Relaxed crystal structures

PuCoGa (C2/m), relaxed in r2SCAN:
{"group": "C2/m", "cell": {"a": 10.787, "b": 4.273, "c": 4.812, "beta": 102.21}, "sites": [["Pu", "4i", 0.1287, 0, 0.3179], ["Co", "4i", 0.1986, 0, 0.8584], ["Ga", "4i", 0.4131, 0, 0.1972]]}

CoIrGa2 (Fm-3m), relaxed in r2SCAN:
{"group": "Fm-3m", "cell": {"a": 5.93}, "sites": [["Co", "4a", 0, 0, 0], ["Ir", "4b", 0.5, 0.5, 0.5], ["Ga", "8c", 0.25, 0.25, 0.25]]}

CoIrZnGa (F-43m), relaxed in r2SCAN:
{"group": "F-43m", "cell": {"a": 5.875}, "sites": [["Co", "4a", 0, 0, 0], ["Ir", "4b", 0.5, 0.5, 0.5], ["Ga", "4c", 0.25, 0.25, 0.25], ["Zn", "4d", 0.75, 0.75, 0.75]]}

CoPtGa3 (P3m1), relaxed in r2SCAN:
{"group": "P3m1", "cell": {"a": 4.104, "c": 5.077}, "sites": [["Co", "1b", "1/3", "2/3", 0.14], ["Pt", "1c", "2/3", "1/3", 0.837], ["Ga", "1a", 0, 0, 0.037], ["Ga", "1b", "1/3", "2/3", 0.618], ["Ga", "1c", "2/3", "1/3", 0.3442]]}

CoCuGa3 (P3m1), relaxed in PBE:
{"group": "P3m1", "cell": {"a": 4.124, "c": 4.943}, "sites": [["Co", "1b", "1/3", "2/3", 0.137], ["Cu", "1c", "2/3", "1/3", 0.8614], ["Ga", "1a", 0, 0, 0.0604], ["Ga", "1b", "1/3", "2/3", 0.6375], ["Ga", "1c", "2/3", "1/3", 0.3638]]}

CoCuZnGa2 (P3m1), relaxed in r2SCAN:
{"group": "P3m1", "cell": {"a": 4.007, "c": 4.971}, "sites": [["Co", "1b", "1/3", "2/3", 0.137], ["Cu", "1c", "2/3", "1/3", 0.8621], ["Ga", "1a", 0, 0, 0.0355], ["Zn", "1b", "1/3", "2/3", 0.6344], ["Ga", "1c", "2/3", "1/3", 0.3644]]}

Co2CuGa4 (R-3m), relaxed in r2SCAN:
{"group": "R-3m", "cell": {"a": 4.059, "c": 19.273}, "sites": [["Cu", "3a", 0, 0, 0], ["Co", "6c", 0, 0, 0.2584], ["Ga", "6c", 0, 0, 0.1328], ["Ga", "6c", 0, 0, 0.3887]]}

Co2GaGe2 (P-3m1), relaxed in PBE:
{"group": "P-3m1", "cell": {"a": 4.115, "c": 4.766}, "sites": [["Co", "2d", "1/3", "2/3", 0.1503], ["Ga", "1a", 0, 0, 0], ["Ge", "2d", "1/3", "2/3", 0.6507]]}

CoNiGa2Ge (P3m1), relaxed in PBE:
{"group": "P3m1", "cell": {"a": 4.103, "c": 4.836}, "sites": [["Co", "1b", "1/3", "2/3", 0.14], ["Ni", "1c", "2/3", "1/3", 0.8517], ["Ga", "1a", 0, 0, 0.0279], ["Ge", "1b", "1/3", "2/3", 0.6418], ["Ga", "1c", "2/3", "1/3", 0.3539]]}
